Relaxed surfaces of CaSrF4 (P4/mmm)

Miller indices refer to the conventional cell with roughly a = 4.0 Å, c = 5.6 Å. A slab's termination, or an adsorbate's site, needn't be the most stable one. Unless it was free, the lattice is the bulk crystal's, which may come from another functional.

A (101) slab (5 Ca, 20 F and 5 Sr atoms), relaxed in r2SCAN+rVV10:
30
Lattice="3.9455 0 0 0 6.868 0 0 0 30.0144" pbc="T T F"
F 0 6.764 7.733
F 1.973 3.55 7.763
Sr 1.973 1.167 8.488
Ca 0 4.591 8.604
F 0 2.355 9.381
F 1.973 5.704 9.353
F 0 4.544 10.938
F 1.973 1.239 10.961
Ca 0 2.32 11.762
Sr 1.973 5.77 11.78
F 1.973 3.414 12.539
F 0 0.11 12.622
F 0 2.291 14.157
F 1.973 5.845 14.241
Ca 0 0.068 15.007
Sr 1.973 3.502 15.007
F 1.973 1.16 15.773
F 0 4.713 15.858
F 0 0.027 17.392
F 1.973 3.591 17.475
Sr 1.973 1.234 18.234
Ca 0 4.684 18.252
F 0 2.461 19.076
F 1.973 5.766 19.054
F 0 4.65 20.633
F 1.973 1.301 20.662
Ca 0 2.414 21.41
Sr 1.973 5.837 21.526
F 0 0.24 22.281
F 1.973 3.455 22.251

A (201) slab (6 Ca, 24 F and 6 Sr atoms), relaxed in r2SCAN+rVV10 with the first 14 atoms held:
36
Lattice="3.9455 0 0 0 11.9154 0 0 0 26.5687" pbc="T T F"
F 1.973 2.739 11.423
F 0 8.697 11.423
Ca 0 3.998 11.865
F 1.973 5.257 12.306
F 0 11.215 12.306
Sr 1.973 0.693 12.795
F 0 2.086 13.284
F 1.973 8.044 13.284
Ca 0 9.303 13.726
F 0 4.604 14.168
F 1.973 10.561 14.168
Sr 1.973 5.997 14.657
F 1.973 1.433 15.146
F 0 7.39 15.146
F 1.973 3.926 7.655
Ca 0 5.146 8.319
F 1.973 6.379 8.529
F 0 0.53 8.622
Sr 1.973 1.913 9.049
F 1.973 9.46 9.547
F 0 3.31 9.593
Ca 0 10.617 10.068
F 0 5.89 10.448
F 1.973 11.898 10.493
Sr 1.973 7.356 10.829
Ca 0 2.667 15.658
F 0 9.906 16.005
F 1.973 3.973 16.068
Sr 1.973 11.297 16.534
F 0 0.715 16.949
F 1.973 6.771 16.963
Ca 0 8.047 17.382
F 0 3.513 17.936
F 1.973 9.245 17.932
Sr 1.973 4.827 18.321
F 0 6.239 18.847

A (100) slab (8 Ca, 32 F and 8 Sr atoms), relaxed in r2SCAN+rVV10:
48
Lattice="3.9455 0 0 0 11.2432 0 0 0 31.1819" pbc="T T F"
F 0 1.357 7.785
Sr 1.973 2.811 7.85
F 0 4.265 7.785
F 1.973 6.8 9.573
F 1.973 10.065 9.573
Ca 0 0.055 9.751
F 1.973 1.42 9.764
F 1.973 4.201 9.764
Ca 0 5.567 9.751
Sr 1.973 8.432 11.442
F 0 6.958 11.598
F 0 9.906 11.598
F 0 1.338 11.708
F 0 4.284 11.708
Sr 1.973 2.811 11.767
F 1.973 6.98 13.534
F 1.973 9.885 13.534
Ca 0 5.66 13.625
Ca 0 11.205 13.625
F 1.973 1.311 13.689
F 1.973 4.31 13.689
Sr 1.973 8.432 15.519
F 0 1.336 15.624
F 0 4.285 15.624
F 0 6.958 15.558
F 0 9.907 15.558
Sr 1.973 2.811 15.663
F 1.973 6.933 17.493
F 1.973 9.932 17.493
Ca 0 0.039 17.557
F 1.973 1.358 17.648
F 1.973 4.263 17.648
Ca 0 5.583 17.557
Sr 1.973 8.432 19.415
F 0 6.96 19.474
F 0 9.905 19.474
F 0 1.337 19.584
F 0 4.285 19.584
Sr 1.973 2.811 19.74
Ca 0 5.676 21.431
F 1.973 7.042 21.418
F 1.973 9.823 21.418
Ca 0 11.189 21.431
F 1.973 1.178 21.608
F 1.973 4.443 21.608
Sr 1.973 8.432 23.332
F 0 6.978 23.397
F 0 9.886 23.397

A (001) slab (3 Ca, 12 F and 3 Sr atoms), relaxed in r2SCAN+rVV10 with the first 9 atoms held:
18
Lattice="3.9455 0 0 0 3.9455 0 0 0 32.2649" pbc="T T F"
F 1.973 0 13.322
F 0 1.973 13.322
Ca 0 0 14.656
F 1.973 0 15.99
F 0 1.973 15.99
Sr 1.973 1.973 17.467
F 1.973 0 18.943
F 0 1.973 18.943
Ca 0 0 20.277
F 1.973 0 7.962
Ca 0 0 9
F 0 1.973 10.144
F 1.973 0 10.52
Sr 1.973 1.973 11.841
F 0 1.973 21.526
F 1.973 0 21.719
Sr 1.973 1.973 23.106
F 0 1.973 24.305

A (101) slab (7 Ca, 28 F and 7 Sr atoms), relaxed in r2SCAN+rVV10 with the first 10 atoms held:
42
Lattice="3.9455 0 0 0 6.868 0 0 0 36.4734" pbc="T T F"
F 1.973 1.16 15.774
F 0 4.711 15.856
F 0 0.027 17.388
F 1.973 3.578 17.47
Sr 1.973 1.236 18.237
Ca 0 4.67 18.237
F 1.973 5.762 19.003
F 0 2.444 19.085
F 0 4.629 20.618
F 1.973 1.311 20.7
F 0 6.772 7.735
F 1.973 3.558 7.765
Sr 1.973 1.175 8.489
Ca 0 4.598 8.607
F 0 2.362 9.382
F 1.973 5.712 9.354
F 0 4.549 10.941
F 1.973 1.243 10.962
Ca 0 2.324 11.763
Sr 1.973 5.775 11.781
F 1.973 3.418 12.538
F 0 0.113 12.623
F 0 2.292 14.157
F 1.973 5.845 14.242
Ca 0 0.07 15.009
Sr 1.973 3.501 15.003
Ca 0 2.401 21.464
Sr 1.973 5.839 21.47
F 1.973 3.495 22.231
F 0 0.18 22.317
F 0 2.358 23.851
F 1.973 5.921 23.936
Ca 0 0.147 24.711
Sr 1.973 3.565 24.692
F 1.973 1.229 25.511
F 0 4.79 25.533
F 0 0.109 27.091
F 1.973 3.628 27.119
Ca 0 4.742 27.867
Sr 1.973 1.297 27.984
F 0 2.568 28.738
F 1.973 5.782 28.709
